Relaxed structures: Fm-3m ZrO2(111) on R-3m NaYS2(0001)

8 cells of ZrO2(111) on 6 of NaYS2(0001), with [10-1] along [1-100]; the film is strained by −4.6% and −4.6% in the plane and +5.7% along its normal. The learned potential PET-MAD placed the film on the substrate, for up to three pairs of terminations. DFT then relaxed up to 6 Å on each side of the interface, with the rest of the substrate held and the rest of the film rigid, and the same atoms of each slab alone.

The interface (18 Na, 112 O, 36 S, 18 Y and 56 Zr atoms), relaxed in r2SCAN+rVV10:
240
Lattice="-5.9381 -3.4283 0 5.9381 -10.285 0 0 0 56" pbc="T T F"
Na 1.95 -10.302 7.218
Na -0.03 -6.873 7.218
Na -2.009 -3.445 7.218
S 0.008 -11.421 8.628
S -1.971 -7.993 8.628
S 1.964 -8.008 8.567
S -3.95 -4.564 8.628
S -0.016 -4.58 8.567
S -1.995 -1.152 8.567
Y -0.023 -9.155 10.146
Y 3.977 -9.134 10.079
Y -2.002 -5.727 10.146
Y 1.997 -5.706 10.079
Y -3.981 -2.298 10.146
Y 0.018 -2.277 10.079
S 2 -10.271 11.621
S 3.936 -6.869 11.623
S 0.021 -6.843 11.621
S -1.959 -3.414 11.621
S 1.956 -3.441 11.623
S -0.023 -0.012 11.623
Na 0 -11.428 13.398
Na -1.979 -8 13.398
Na 1.979 -8 13.398
Na -3.959 -4.571 13.398
Na 0 -4.571 13.398
Na -1.979 -1.143 13.398
S 0 -9.142 15.161
S 3.959 -9.142 15.161
S -1.979 -5.714 15.161
S 1.979 -5.714 15.161
S -3.959 -2.286 15.161
S 0 -2.286 15.161
Y 1.979 -10.285 16.676
Y 0 -6.857 16.676
Y 3.959 -6.857 16.676
Y -1.979 -3.428 16.676
Y 1.979 -3.428 16.676
Y 0 0 16.676
S 0 -11.428 18.191
S -1.979 -8 18.191
S 1.979 -8 18.191
S -3.959 -4.571 18.191
S 0 -4.571 18.191
S -1.979 -1.143 18.191
Na 0 -9.142 19.954
Na 3.959 -9.142 19.954
Na -1.979 -5.714 19.954
Na 1.979 -5.714 19.954
Na -3.959 -2.286 19.954
Na 0 -2.286 19.954
S -1.972 -10.272 21.739
S 1.952 -10.295 21.748
S -0.02 -6.859 21.745
S -3.951 -6.84 21.743
S -5.929 -3.424 21.745
S -1.995 -3.433 21.751
Y 3.97 -11.413 23.244
Y 1.992 -7.986 23.235
Y 0.019 -4.554 23.249
Y -0.039 -11.445 23.277
Y -2.007 -8 23.277
Y -3.978 -4.58 23.287
S 1.965 -12.569 24.793
S -0.022 -9.141 24.801
S 3.935 -9.146 24.762
S -1.967 -5.703 24.804
S 1.985 -5.709 24.756
S 0.003 -2.273 24.784
Na 1.927 -10.287 26.133
Na 0.067 -6.865 26.134
Na -1.961 -3.365 26.145
O 0.969 -10.758 28.41
O 0.893 -7.314 28.412
O -2.067 -2.235 28.424
O 3.862 -9.065 28.468
O -2.061 -9.032 28.46
O -2.037 -5.597 28.493
O -4.998 -3.895 28.467
O 0.903 -3.924 28.467
Zr -0.072 -12.486 29.263
Zr -0.083 -9.047 29.314
Zr -3.046 -7.335 29.291
Zr 2.904 -7.327 29.285
Zr -0.063 -2.189 29.253
Zr 2.905 -10.759 29.393
Zr -0.078 -5.598 29.404
Zr -3.055 -3.912 29.398
O -1.043 -10.765 30.092
O 4.891 -10.782 30.114
O 1.885 -9.034 30.134
O -1.055 -7.344 30.145
O -4.053 -5.635 30.138
O 1.911 -5.631 30.148
O 1.894 -12.463 30.161
O -1.055 -3.87 30.171
O -0.093 -12.48 31.586
O 2.908 -10.747 31.59
O -0.082 -9.059 31.597
O -3.042 -7.33 31.587
O 2.916 -7.34 31.577
O -0.079 -5.615 31.6
O -3.051 -3.914 31.598
O -0.07 -2.176 31.628
Zr 1.893 -12.472 32.414
Zr -1.062 -10.77 32.401
Zr 4.886 -10.761 32.414
Zr 1.905 -9.037 32.405
Zr -1.071 -7.338 32.407
Zr -4.039 -5.628 32.412
Zr 1.918 -5.622 32.399
Zr -1.061 -3.89 32.42
O 0.923 -10.763 33.217
O -2.058 -9.048 33.224
O 3.879 -9.045 33.234
O 0.921 -7.331 33.211
O -2.051 -5.619 33.226
O -5.016 -3.891 33.232
O 0.92 -3.915 33.224
O -2.069 -2.189 33.222
O 1.905 -12.475 34.717
O -1.064 -10.761 34.717
O 4.874 -10.761 34.717
O 1.905 -9.046 34.717
O -1.064 -7.332 34.717
O -4.033 -5.618 34.717
O 1.905 -5.618 34.717
O -1.064 -3.904 34.717
Zr 0.916 -10.761 35.522
Zr -2.053 -9.047 35.522
Zr 3.885 -9.047 35.522
Zr 0.916 -7.333 35.522
Zr -2.053 -5.619 35.522
Zr -5.022 -3.904 35.522
Zr 0.916 -3.904 35.522
Zr -2.053 -2.19 35.522
O -0.074 -12.476 36.326
O 2.895 -10.761 36.326
O -0.074 -9.047 36.326
O -3.043 -7.333 36.326
O 2.895 -7.333 36.326
O -0.074 -5.619 36.326
O -3.043 -3.905 36.326
O -0.074 -2.191 36.326
O 0.916 -10.761 37.818
O -2.054 -9.046 37.818
O 3.885 -9.046 37.818
O 0.916 -7.332 37.818
O -2.054 -5.618 37.818
O -5.022 -3.904 37.818
O 0.915 -3.904 37.818
O -2.054 -2.19 37.818
Zr -0.074 -12.475 38.624
Zr 2.895 -10.761 38.624
Zr -0.074 -9.047 38.624
Zr -3.043 -7.333 38.624
Zr 2.895 -7.333 38.624
Zr -0.074 -5.619 38.624
Zr -3.043 -3.904 38.624
Zr -0.074 -2.19 38.624
O 1.905 -12.476 39.428
O -1.064 -10.761 39.428
O 4.874 -10.761 39.428
O 1.905 -9.047 39.428
O -1.064 -7.333 39.428
O -4.033 -5.619 39.428
O 1.905 -5.619 39.428
O -1.064 -3.905 39.428
O -0.074 -12.475 40.919
O 2.895 -10.761 40.919
O -0.074 -9.046 40.919
O -3.043 -7.332 40.919
O 2.895 -7.332 40.919
O -0.074 -5.618 40.919
O -3.043 -3.904 40.919
O -0.074 -2.19 40.919
Zr 1.905 -12.475 41.725
Zr -1.063 -10.761 41.725
Zr 4.875 -10.761 41.725
Zr 1.905 -9.047 41.725
Zr -1.063 -7.333 41.725
Zr -4.032 -5.619 41.725
Zr 1.905 -5.619 41.725
Zr -1.063 -3.904 41.725
O 0.916 -10.761 42.529
O -2.053 -9.047 42.529
O 3.885 -9.047 42.529
O 0.916 -7.333 42.529
O -2.053 -5.619 42.529
O -5.022 -3.905 42.529
O 0.916 -3.905 42.529
O -2.053 -2.191 42.529
O 1.908 -12.477 44.016
O -1.061 -10.762 44.016
O 4.877 -10.762 44.016
O 1.908 -9.048 44.016
O -1.061 -7.334 44.016
O -4.03 -5.62 44.016
O 1.908 -5.62 44.016
O -1.061 -3.906 44.016
Zr 0.916 -10.763 44.819
Zr -2.053 -9.049 44.819
Zr 3.885 -9.049 44.819
Zr 0.916 -7.335 44.819
Zr -2.053 -5.621 44.819
Zr -5.022 -3.907 44.819
Zr 0.916 -3.907 44.819
Zr -2.053 -2.192 44.819
O -0.071 -12.477 45.626
O 2.898 -10.763 45.626
O -0.071 -9.049 45.626
O -3.04 -7.335 45.626
O 2.898 -7.335 45.626
O -0.071 -5.621 45.626
O -3.04 -3.906 45.626
O -0.071 -2.192 45.626
O 0.916 -10.761 47.068
O -2.053 -9.047 47.068
O 3.885 -9.047 47.068
O 0.916 -7.333 47.068
O -2.053 -5.618 47.068
O -5.022 -3.904 47.068
O 0.916 -3.904 47.068
O -2.053 -2.19 47.068
Zr -0.075 -12.478 47.876
Zr 2.894 -10.764 47.876
Zr -0.075 -9.05 47.876
Zr -3.044 -7.336 47.876
Zr 2.894 -7.336 47.876
Zr -0.075 -5.622 47.876
Zr -3.044 -3.907 47.876
Zr -0.075 -2.193 47.876
O 1.907 -12.474 48.756
O -1.062 -10.759 48.756
O 4.876 -10.759 48.756
O 1.907 -9.045 48.756
O -1.062 -7.331 48.756
O -4.031 -5.617 48.756
O 1.907 -5.617 48.756
O -1.062 -3.903 48.756

The strained slab of Fm-3m ZrO2(111) alone (112 O and 56 Zr atoms), relaxed in r2SCAN+rVV10:
168
Lattice="-5.9381 -3.4283 0 5.9381 -10.285 0 0 0 33.6" pbc="T T F"
O 0.911 -10.76 6.639
O -2.057 -9.046 6.639
O 3.882 -9.045 6.639
O 0.912 -7.331 6.64
O -2.057 -5.617 6.639
O -5.027 -3.903 6.64
O 0.911 -3.903 6.639
O -2.057 -2.189 6.639
Zr -0.079 -12.474 7.518
Zr 2.89 -10.76 7.518
Zr -0.079 -9.046 7.518
Zr -3.048 -7.332 7.518
Zr 2.89 -7.332 7.518
Zr -0.079 -5.617 7.518
Zr -3.048 -3.903 7.518
Zr -0.079 -2.189 7.518
O 1.902 -12.473 8.328
O -1.068 -10.759 8.329
O 4.869 -10.76 8.328
O 1.901 -9.046 8.327
O -1.068 -7.332 8.327
O -4.037 -5.618 8.327
O 1.902 -5.617 8.328
O -1.068 -3.903 8.328
O -0.078 -12.473 9.775
O 2.89 -10.758 9.776
O -0.078 -9.044 9.775
O -3.047 -7.33 9.776
O 2.89 -7.331 9.775
O -0.078 -5.617 9.775
O -3.048 -3.902 9.775
O -0.078 -2.188 9.775
Zr 1.901 -12.473 10.589
Zr -1.068 -10.759 10.588
Zr 4.87 -10.759 10.589
Zr 1.901 -9.045 10.59
Zr -1.068 -7.331 10.589
Zr -4.037 -5.616 10.589
Zr 1.901 -5.617 10.589
Zr -1.068 -3.902 10.589
O 0.911 -10.759 11.402
O -2.058 -9.045 11.401
O 3.881 -9.044 11.402
O 0.911 -7.33 11.402
O -2.057 -5.616 11.402
O -5.027 -3.902 11.402
O 0.911 -3.902 11.402
O -2.058 -2.188 11.401
O 1.901 -12.472 12.893
O -1.068 -10.757 12.893
O 4.87 -10.757 12.893
O 1.901 -9.043 12.893
O -1.068 -7.329 12.893
O -4.037 -5.615 12.893
O 1.901 -5.615 12.893
O -1.068 -3.901 12.893
Zr 0.911 -10.758 13.699
Zr -2.058 -9.044 13.699
Zr 3.88 -9.044 13.699
Zr 0.911 -7.33 13.699
Zr -2.058 -5.615 13.699
Zr -5.027 -3.901 13.699
Zr 0.912 -3.901 13.699
Zr -2.058 -2.187 13.699
O -0.079 -12.473 14.503
O 2.89 -10.758 14.503
O -0.079 -9.044 14.503
O -3.047 -7.33 14.503
O 2.89 -7.33 14.503
O -0.078 -5.616 14.503
O -3.047 -3.902 14.503
O -0.078 -2.187 14.503
O 0.911 -10.757 15.995
O -2.058 -9.043 15.995
O 3.88 -9.043 15.995
O 0.911 -7.329 15.995
O -2.058 -5.615 15.995
O -5.027 -3.901 15.995
O 0.911 -3.901 15.995
O -2.058 -2.187 15.995
Zr -0.078 -12.472 16.8
Zr 2.891 -10.758 16.8
Zr -0.078 -9.044 16.8
Zr -3.047 -7.33 16.8
Zr 2.891 -7.33 16.8
Zr -0.078 -5.615 16.8
Zr -3.047 -3.901 16.8
Zr -0.078 -2.187 16.8
O 1.901 -12.473 17.604
O -1.068 -10.758 17.604
O 4.87 -10.758 17.604
O 1.901 -9.044 17.604
O -1.068 -7.33 17.604
O -4.037 -5.616 17.604
O 1.901 -5.616 17.604
O -1.068 -3.902 17.604
O -0.078 -12.472 19.096
O 2.89 -10.757 19.096
O -0.078 -9.043 19.096
O -3.048 -7.329 19.096
O 2.89 -7.329 19.096
O -0.079 -5.615 19.096
O -3.048 -3.901 19.096
O -0.079 -2.187 19.096
Zr 1.901 -12.472 19.901
Zr -1.068 -10.758 19.901
Zr 4.87 -10.758 19.901
Zr 1.901 -9.044 19.901
Zr -1.068 -7.33 19.901
Zr -4.037 -5.615 19.901
Zr 1.901 -5.616 19.901
Zr -1.068 -3.901 19.901
O 0.911 -10.758 20.705
O -2.058 -9.044 20.705
O 3.88 -9.044 20.705
O 0.911 -7.33 20.705
O -2.058 -5.616 20.705
O -5.027 -3.902 20.705
O 0.911 -3.902 20.705
O -2.058 -2.187 20.705
O 1.903 -12.473 22.192
O -1.066 -10.759 22.192
O 4.872 -10.759 22.192
O 1.903 -9.045 22.192
O -1.066 -7.331 22.192
O -4.035 -5.617 22.192
O 1.903 -5.617 22.192
O -1.066 -3.902 22.192
Zr 0.911 -10.76 22.995
Zr -2.058 -9.046 22.995
Zr 3.88 -9.046 22.995
Zr 0.911 -7.332 22.995
Zr -2.058 -5.618 22.995
Zr -5.027 -3.904 22.995
Zr 0.911 -3.904 22.995
Zr -2.058 -2.189 22.995
O -0.076 -12.474 23.803
O 2.893 -10.76 23.803
O -0.076 -9.046 23.803
O -3.045 -7.332 23.803
O 2.893 -7.332 23.803
O -0.076 -5.618 23.803
O -3.045 -3.903 23.803
O -0.076 -2.189 23.803
O 0.912 -10.758 25.244
O -2.057 -9.044 25.244
O 3.881 -9.044 25.244
O 0.912 -7.329 25.244
O -2.057 -5.615 25.244
O -5.026 -3.901 25.244
O 0.912 -3.901 25.244
O -2.057 -2.187 25.244
Zr -0.08 -12.475 26.052
Zr 2.889 -10.761 26.052
Zr -0.079 -9.047 26.052
Zr -3.048 -7.333 26.052
Zr 2.889 -7.333 26.052
Zr -0.079 -5.618 26.052
Zr -3.049 -3.904 26.052
Zr -0.08 -2.19 26.052
O 1.902 -12.471 26.932
O -1.067 -10.756 26.932
O 4.871 -10.756 26.932
O 1.902 -9.042 26.932
O -1.067 -7.328 26.932
O -4.036 -5.614 26.932
O 1.902 -5.614 26.932
O -1.067 -3.9 26.932
